Relaxed point defects in MgZnTe2 (P-4m2)

Each is one defect in a periodic cell, named by the atoms that it adds and removes. Nearby atoms may have rearranged, and its site needn't be the most stable one. Unless it was free, the lattice is the bulk crystal's, which may come from another functional.

Pb in place of one Te atom (Mg12PbTe23Zn12, charge +2), relaxed in r2SCAN+rVV10:
48
Lattice="-4.4091 -8.8182 -6.3188 4.4091 -8.8182 6.3188 -8.8182 4.4091 6.3188" pbc="T T T"
Zn -7.099 -6.597 -3.298
Zn -2.068 -6.398 -2.913
Te -2.353 -13.203 -1.812
Te -6.537 -8.712 -1.802
Te -6.535 -4.462 -1.659
Te -2.138 -8.764 -1.619
Te -1.995 -4.227 -1.4
Mg -8.714 -8.771 -0.053
Mg -4.383 -8.78 -0.024
Mg 0.028 -8.973 0.081
Mg -8.785 -4.422 0.112
Mg -4.317 -4.376 0.093
Te -4.409 -11.014 1.617
Te -0.005 -6.747 1.703
Te -8.762 -6.639 1.709
Te -4.387 -6.618 1.67
Te -8.837 -2.187 1.742
Te -4.481 -2.185 1.733
Te 0.001 -11.412 1.798
Te 0.027 -2.101 1.75
Pb -0.15 -14.781 2.371
Zn -6.608 -11.02 3.084
Zn -10.968 -6.486 3.15
Zn -2.26 -2.169 3.141
Zn -2.308 -11.054 3.189
Zn 2.253 -11.025 3.236
Zn -6.546 -6.602 3.169
Zn -2.212 -6.626 3.173
Zn -6.664 -2.214 3.255
Te -6.482 -13.193 4.616
Te -6.505 -8.862 4.62
Te -2.225 -8.856 4.621
Te 2.138 -8.75 4.602
Te -2.24 -4.382 4.586
Te -6.629 -4.451 4.7
Te -6.571 0.015 4.697
Mg -8.868 -8.38 5.751
Mg -8.798 3.811 5.838
Mg -0.046 -8.898 6.301
Mg -4.394 -4.401 6.307
Mg -0.071 -4.365 6.268
Mg -4.361 -8.822 6.388
Mg -8.614 -0.023 6.551
Te -0.3 -6.617 7.832
Te -4.368 -2.171 7.935
Te -4.466 -6.585 8.007
Zn -6.566 -2.188 9.369
Zn -2.312 -6.633 9.52

Pb in place of one Te atom (Mg12PbTe23Zn12, charge +4), loosely relaxed in r2SCAN+rVV10:
48
Lattice="-4.4091 -8.8182 -6.3188 4.4091 -8.8182 6.3188 -8.8182 4.4091 6.3188" pbc="T T T"
Zn -2.319 -11.054 -3.204
Zn -7.182 -6.609 -2.762
Te -2.336 -13.26 -1.732
Te -6.638 -8.845 -1.661
Te -2.24 -8.907 -1.587
Te -6.585 -4.394 -1.631
Te -2.227 -4.323 -1.561
Mg -4.468 -13.174 0.015
Mg -8.803 -8.846 0.053
Mg -4.479 -8.764 0.054
Mg -8.684 -4.489 0.134
Mg -4.437 -4.482 0.116
Mg -0.105 -8.859 0.233
Mg -0.073 -4.37 0.229
Te -0.087 -11.228 1.704
Te -4.411 -10.999 1.656
Te -8.858 -2.181 1.722
Te -4.522 -2.24 1.731
Te -0.095 -2.002 1.7
Te -8.849 -6.674 1.777
Te -4.409 -6.644 1.795
Te -0.082 -6.616 1.752
Zn -6.617 -11.014 3.009
Zn 2.09 -11.006 3.133
Zn -6.61 -6.37 3.103
Zn -2.302 -11.02 3.186
Zn -2.327 -2.223 3.159
Zn -2.214 -6.609 3.296
Zn -6.496 -2.201 3.425
Zn -10.457 -2.201 3.798
Te 2.081 -8.799 4.601
Te -6.47 -13.148 4.678
Te -6.495 -8.899 4.691
Te -2.176 -8.852 4.677
Te -2.238 -4.375 4.666
Te -6.726 -4.411 4.814
Te -6.698 0.029 4.802
Mg -8.874 -7.85 5.521
Mg -8.847 3.461 5.533
Mg -4.399 -4.389 6.337
Mg -0.021 -8.871 6.394
Mg -4.266 -8.712 6.407
Pb -7.371 -11.012 6.791
Te -0.084 -6.594 7.975
Te -4.441 -2.217 8.021
Te -4.476 -6.551 8.077
Zn -2.245 -6.839 9.392
Zn -6.645 -2.214 9.418

Pb in place of one Te atom (Mg12PbTe23Zn12, charge +3, atomic moments summing to 0.5 μB), relaxed in r2SCAN+rVV10:
48
Lattice="-4.4091 -8.8182 -6.3188 4.4091 -8.8182 6.3188 -8.8182 4.4091 6.3188" pbc="T T T"
Zn -2.277 -11.016 -3.186
Zn -7.178 -6.633 -2.791
Zn -2.034 -6.586 -2.818
Te -2.349 -13.245 -1.734
Te -6.565 -4.407 -1.682
Te -2.221 -8.871 -1.607
Te -6.637 -8.849 -1.643
Te -2.208 -4.326 -1.572
Mg -4.473 -13.171 0.029
Mg -4.441 -8.781 0.041
Mg -8.818 -8.836 0.069
Mg -8.672 -4.477 0.087
Mg -4.422 -4.457 0.082
Mg -0.068 -8.8 0.16
Mg -0.034 -4.389 0.164
Te -0.079 -11.123 1.716
Te -4.46 -10.997 1.683
Te -4.407 -6.633 1.749
Te -0.065 -6.596 1.748
Te -8.779 -2.203 1.706
Te -4.504 -2.241 1.732
Te -0.081 -2.059 1.719
Te -8.831 -6.648 1.76
Zn -6.646 -11.031 3.117
Zn 2.124 -11.023 3.146
Zn -2.315 -11.012 3.164
Zn -6.59 -6.51 3.158
Zn -2.315 -2.228 3.179
Zn -2.228 -6.602 3.258
Zn -6.509 -2.209 3.42
Te 2.084 -8.797 4.602
Te -6.47 -13.237 4.659
Te -6.522 -8.852 4.705
Te -2.189 -8.842 4.654
Te -2.247 -4.39 4.68
Te -6.688 -4.436 4.776
Te -6.661 0.036 4.759
Mg -8.898 -7.965 5.658
Mg -8.852 3.586 5.65
Mg -0.034 -8.893 6.371
Mg -4.274 -8.745 6.395
Mg -4.416 -4.408 6.362
Pb -7.353 -11.014 7.085
Te -0.065 -6.619 7.938
Te -4.429 -2.217 8.033
Te -4.452 -6.584 8.072
Zn -2.211 -6.71 9.448
Zn -6.634 -2.209 9.423

Pb in place of one Te atom (Mg24PbTe47Zn24, charge -2), relaxed in r2SCAN+rVV10:
96
Lattice="0 8.8182 12.6376 8.8182 -13.2274 0 8.8182 13.2274 0" pbc="T T T"
Mg 8.812 -8.764 0.019
Mg 4.397 -4.404 0.006
Mg 8.807 -4.356 0.004
Mg 13.22 -4.406 0.003
Mg 4.353 0.047 0.027
Mg 8.806 0.03 -0.001
Mg 13.254 0.037 0.025
Mg 4.359 4.37 0.015
Mg 13.258 4.37 0.016
Mg 8.806 13.177 0.023
Pb 8.84 -11.021 1.441
Te 8.8 -6.516 1.68
Te 4.395 -2.195 1.673
Te 8.815 -2.157 1.68
Te 13.235 -2.202 1.673
Te 4.405 2.211 1.72
Te 8.821 2.211 1.677
Te 13.23 2.206 1.709
Te 4.382 6.611 1.664
Te 8.803 6.581 1.667
Te 13.224 6.612 1.666
Te 8.817 10.932 1.684
Zn 15.647 2.213 3.019
Zn 2.002 2.207 3.055
Zn 6.607 2.208 3.122
Zn 11.039 2.199 3.124
Zn 6.585 6.607 3.15
Zn 6.613 -6.623 3.186
Zn 10.986 -6.623 3.174
Zn 6.598 -2.18 3.166
Zn 11.032 -2.181 3.165
Zn 11.016 6.601 3.15
Zn 6.632 11.047 3.184
Zn 11.003 11.043 3.183
Te 6.612 4.407 4.644
Te 11.005 4.402 4.643
Te 6.601 8.806 4.647
Te 11.016 8.801 4.648
Te 6.601 -4.385 4.654
Te 11.012 -4.387 4.651
Te 2.227 -0.021 4.678
Te 6.616 0.016 4.663
Te 11.019 0.013 4.666
Te 15.413 -0.01 4.662
Te 2.209 4.436 4.662
Te 15.406 4.427 4.655
Mg 8.803 -8.809 6.275
Mg 8.807 -4.413 6.328
Mg 4.399 -0.027 6.332
Mg 8.816 -0.005 6.338
Mg 13.244 -0.025 6.321
Mg 4.389 4.432 6.294
Mg 8.809 4.431 6.317
Mg 13.227 4.434 6.295
Mg 4.399 8.826 6.317
Mg 8.808 8.833 6.314
Mg 13.215 8.831 6.326
Mg 8.813 13.208 6.279
Te 8.809 -6.626 7.99
Te 8.812 -2.212 8.008
Te 4.387 2.22 7.957
Te 8.816 2.225 7.986
Te 13.243 2.219 7.953
Te 4.44 6.617 7.976
Te 8.811 6.635 7.999
Te 13.183 6.618 7.978
Te 4.389 11.011 8.01
Te 8.809 11.023 8.005
Te 13.237 11.012 8.025
Te 8.813 15.424 7.967
Zn 2.224 6.604 9.447
Zn 6.62 -2.217 9.534
Zn 11.011 -2.219 9.523
Zn 6.58 2.214 9.453
Zn 11.054 2.211 9.453
Zn 6.607 6.64 9.494
Zn 11.012 6.639 9.495
Zn 15.4 6.606 9.451
Zn 6.597 11.025 9.484
Zn 11.018 11.028 9.486
Zn 6.616 15.419 9.458
Zn 11.011 15.42 9.457
Te 6.604 0.045 10.934
Te 11.018 0.041 10.927
Te 2.199 8.763 10.937
Te 15.416 8.762 10.945
Te 2.201 4.397 10.954
Te 6.602 4.422 10.962
Te 11.016 4.42 10.963
Te 15.42 4.396 10.955
Te 6.586 8.83 10.989
Te 11.026 8.831 10.987
Te 6.589 13.232 10.97
Te 11.031 13.234 10.973
Mg 8.809 13.208 12.625
Mg 8.809 17.6 12.632

Pb in place of one Te atom (Mg24PbTe47Zn24), relaxed in r2SCAN+rVV10:
96
Lattice="0 8.8182 12.6376 8.8182 -13.2274 0 8.8182 13.2274 0" pbc="T T T"
Mg 4.423 -4.404 0.025
Mg 13.239 -4.414 0.021
Mg 13.193 0.009 0.028
Mg 4.414 4.385 0.03
Mg 8.818 4.447 0.029
Mg 13.214 4.381 0.014
Mg 8.83 -4.674 0.092
Mg 8.794 -0.067 0.056
Mg 4.381 0.03 0.056
Mg 8.827 9.056 0.08
Te 8.814 6.724 1.64
Te 8.811 -7.069 1.655
Te 8.818 -2.347 1.665
Te 4.402 -2.195 1.697
Te 13.233 -2.203 1.686
Te 4.463 2.216 1.737
Te 8.815 2.197 1.67
Te 13.17 2.201 1.709
Te 4.405 6.599 1.685
Te 13.223 6.598 1.671
Te 8.812 11.424 1.662
Pb 8.826 -10.975 2.077
Zn 6.604 -6.718 3.159
Zn 11.009 -6.711 3.16
Zn 6.621 -2.24 3.169
Zn 11.02 -2.241 3.16
Zn 6.662 2.206 3.19
Zn 10.982 2.195 3.17
Zn 6.626 6.64 3.158
Zn 11.008 6.639 3.151
Zn 6.619 11.104 3.18
Zn 11.01 11.122 3.179
Zn 15.31 2.212 3.254
Zn 2.326 2.256 3.288
Te 6.62 -4.477 4.615
Te 11.008 -4.47 4.614
Te 11.017 -0.024 4.646
Te 10.993 4.424 4.64
Te 6.634 8.855 4.619
Te 10.987 8.858 4.611
Te 2.247 0.019 4.749
Te 6.634 -0.022 4.654
Te 15.381 -0.002 4.749
Te 6.636 4.433 4.654
Te 2.272 4.447 4.792
Te 15.353 4.415 4.763
Mg 8.814 -4.439 6.301
Mg 8.828 -0.009 6.33
Mg 8.819 4.433 6.345
Mg 4.414 8.788 6.279
Mg 8.814 8.818 6.329
Mg 13.204 8.78 6.268
Mg 8.8 17.624 6.348
Mg 4.462 0.008 6.373
Mg 13.177 -0.005 6.379
Mg 4.49 4.447 6.4
Mg 13.137 4.416 6.384
Mg 8.813 13.235 6.359
Te 13.17 10.979 7.947
Te 8.818 -6.616 8.011
Te 8.813 -2.231 7.977
Te 4.413 2.22 8.035
Te 8.827 2.206 7.999
Te 13.237 2.21 8.039
Te 4.445 6.647 8.05
Te 8.807 6.625 8.03
Te 13.177 6.625 8.026
Te 4.44 10.978 7.968
Te 8.803 11.012 8.01
Te 8.819 15.435 8.039
Zn 6.551 -2.238 9.392
Zn 11.061 -2.231 9.416
Zn 6.623 2.233 9.489
Zn 11.029 2.22 9.493
Zn 2.209 6.595 9.492
Zn 10.992 6.608 9.536
Zn 15.416 6.586 9.463
Zn 6.616 11.005 9.507
Zn 10.999 11.003 9.493
Zn 6.63 15.442 9.536
Zn 11.016 15.443 9.525
Zn 6.628 6.627 9.56
Te 6.538 -0.039 10.889
Te 11.088 -0.031 10.904
Te 2.234 8.831 10.941
Te 15.344 8.819 10.915
Te 2.198 4.429 11.019
Te 6.652 4.39 11.026
Te 11.005 4.385 11.021
Te 15.458 4.437 11.012
Te 6.596 8.827 11.027
Te 10.986 8.816 11.006
Te 6.614 13.219 10.988
Te 11.014 13.215 10.975
Mg 8.773 -4.007 12.411
Mg 8.808 -0.43 12.352

Pb in place of one Te atom (Mg24PbTe47Zn24, charge -1, atomic moments summing to 0.4 μB), relaxed in r2SCAN+rVV10:
96
Lattice="0 8.8182 12.6376 8.8182 -13.2274 0 8.8182 13.2274 0" pbc="T T T"
Mg 8.806 -4.48 0.038
Mg 4.399 -4.405 0.004
Mg 13.218 -4.408 0.002
Mg 4.38 0.043 0.032
Mg 8.802 -0.006 0.02
Mg 13.218 0.03 0.027
Mg 4.388 4.377 0.022
Mg 8.811 4.42 0.001
Mg 13.225 4.376 0.017
Mg 8.808 8.903 0.026
Te 8.805 -6.744 1.632
Te 8.813 11.157 1.64
Te 4.4 -2.194 1.67
Te 8.811 -2.232 1.672
Te 13.225 -2.201 1.67
Te 4.434 2.213 1.726
Te 8.815 2.211 1.668
Te 13.201 2.206 1.714
Te 4.391 6.609 1.666
Te 8.8 6.647 1.652
Te 13.217 6.609 1.665
Pb 8.822 -11.02 1.769
Zn 10.991 -6.648 3.149
Zn 11.006 2.201 3.143
Zn 11.003 6.621 3.146
Zn 6.616 -6.655 3.152
Zn 6.601 -2.202 3.16
Zn 11.02 -2.209 3.158
Zn 2.165 2.222 3.179
Zn 6.634 2.215 3.155
Zn 15.471 2.214 3.169
Zn 6.598 6.626 3.151
Zn 6.624 11.076 3.156
Zn 11.005 11.079 3.159
Te 6.606 -4.422 4.625
Te 11.006 -4.423 4.627
Te 6.621 4.424 4.647
Te 10.997 4.414 4.638
Te 6.616 8.837 4.621
Te 11 8.835 4.617
Te 2.242 -0.01 4.707
Te 6.622 0.004 4.654
Te 11.012 -0.002 4.651
Te 15.389 -0.014 4.703
Te 2.237 4.447 4.707
Te 15.379 4.436 4.702
Mg 8.804 -4.421 6.308
Mg 4.428 -0.008 6.346
Mg 8.817 -0.005 6.329
Mg 13.204 -0.011 6.344
Mg 4.429 4.437 6.333
Mg 8.812 4.429 6.325
Mg 13.183 4.428 6.333
Mg 17.624 4.408 6.3
Mg 4.406 8.813 6.287
Mg 8.809 8.829 6.31
Mg 13.206 8.811 6.289
Mg 8.814 13.222 6.306
Te 8.806 -6.619 7.991
Te 8.808 -2.218 7.987
Te 4.391 2.223 7.988
Te 8.816 2.216 7.989
Te 13.23 2.216 7.993
Te 4.435 6.634 7.996
Te 8.806 6.632 8
Te 13.176 6.628 7.995
Te 4.413 10.998 7.983
Te 8.804 11.02 7.999
Te 13.203 10.999 7.983
Te 8.809 15.429 7.992
Zn 15.402 6.599 9.449
Zn 6.582 -2.216 9.458
Zn 11.034 -2.218 9.455
Zn 6.594 2.23 9.46
Zn 11.031 2.224 9.472
Zn 2.211 6.603 9.451
Zn 6.613 6.634 9.506
Zn 10.996 6.632 9.505
Zn 6.606 11.02 9.488
Zn 11.002 11.021 9.482
Zn 6.616 15.429 9.49
Zn 11.003 15.438 9.484
Te 6.56 0.011 10.908
Te 11.053 0.005 10.912
Te 2.23 8.803 10.923
Te 15.372 8.798 10.92
Te 2.192 4.418 10.97
Te 6.614 4.415 10.976
Te 11.002 4.415 10.979
Te 15.427 4.415 10.969
Te 6.597 8.829 10.993
Te 11.007 8.83 10.989
Te 6.599 13.225 10.974
Te 11.019 13.229 10.966
Mg 8.795 -4.242 12.508
Mg 8.803 -0.168 12.501

Pb in place of one Te atom (Mg24PbTe47Zn24, charge +1, atomic moments summing to 0.4 μB), relaxed in r2SCAN+rVV10:
96
Lattice="0 8.8182 12.6376 8.8182 -13.2274 0 8.8182 13.2274 0" pbc="T T T"
Mg 4.403 -4.412 0.017
Mg 13.211 -4.405 0.018
Mg 4.433 -0.006 0.041
Mg 8.82 -0.046 0.031
Mg 13.171 -0.014 0.019
Mg 4.433 4.42 0.021
Mg 8.813 4.441 0.008
Mg 13.174 4.409 0.012
Mg 8.806 8.965 0.033
Mg 8.809 -4.566 0.057
Te 8.813 6.688 1.644
Te 8.818 -6.888 1.719
Te 8.825 -2.293 1.67
Te 4.421 -2.211 1.697
Te 13.219 -2.208 1.691
Te 4.539 2.217 1.677
Te 8.818 2.205 1.657
Te 13.078 2.199 1.665
Te 4.417 6.615 1.687
Te 13.208 6.603 1.679
Te 8.82 11.257 1.714
Pb 8.817 -10.95 2.138
Zn 6.566 -6.677 3.184
Zn 11.066 -6.66 3.199
Zn 6.639 -2.224 3.174
Zn 11.013 -2.228 3.178
Zn 6.689 2.215 3.197
Zn 10.941 2.202 3.204
Zn 15.199 2.19 3.155
Zn 2.439 2.254 3.199
Zn 6.638 6.629 3.161
Zn 10.986 6.622 3.151
Zn 6.588 11.057 3.189
Zn 11.061 11.058 3.199
Te 6.62 -4.45 4.632
Te 11.015 -4.442 4.648
Te 6.63 8.835 4.635
Te 10.996 8.835 4.633
Te 2.225 0.028 4.684
Te 6.627 -0.014 4.65
Te 11.005 -0.019 4.657
Te 15.396 0.003 4.689
Te 2.265 4.425 4.745
Te 6.637 4.43 4.655
Te 10.997 4.426 4.651
Te 15.396 4.389 4.7
Mg 8.81 -4.42 6.318
Mg 4.438 0.019 6.337
Mg 8.814 -0.005 6.328
Mg 13.192 0.01 6.343
Mg 8.818 4.402 6.343
Mg 13.18 4.412 6.342
Mg 4.421 8.806 6.297
Mg 8.811 8.816 6.337
Mg 13.214 8.79 6.283
Mg 8.808 13.249 6.336
Mg 8.812 17.646 6.345
Mg 4.485 4.43 6.39
Te 13.178 11.004 7.949
Te 8.819 -6.601 8.018
Te 8.8 -2.216 7.984
Te 4.407 2.208 8.025
Te 8.818 2.193 8.01
Te 13.233 2.216 8.006
Te 4.441 6.643 8.028
Te 8.812 6.608 8.005
Te 13.194 6.619 7.999
Te 4.43 11.012 7.968
Te 8.795 11.03 7.988
Te 8.813 15.447 8.012
Zn 6.556 -2.21 9.401
Zn 11.036 -2.202 9.396
Zn 6.611 2.229 9.486
Zn 11.033 2.245 9.47
Zn 2.222 6.607 9.48
Zn 6.643 6.635 9.527
Zn 10.997 6.603 9.5
Zn 15.405 6.6 9.453
Zn 6.608 11.039 9.498
Zn 10.99 11.019 9.469
Zn 6.619 15.453 9.501
Zn 11.008 15.45 9.501
Te 6.526 -0.034 10.921
Te 11.107 -0.016 10.906
Te 15.337 8.842 10.923
Te 2.274 8.857 10.939
Te 2.192 4.435 10.994
Te 6.624 4.4 11.005
Te 10.997 4.397 11.001
Te 15.427 4.438 10.99
Te 6.622 8.834 10.993
Te 10.997 8.814 10.962
Te 6.615 13.245 10.969
Te 11.001 13.229 10.953
Mg 8.827 0.018 12.348
Mg 8.802 -4.442 12.378
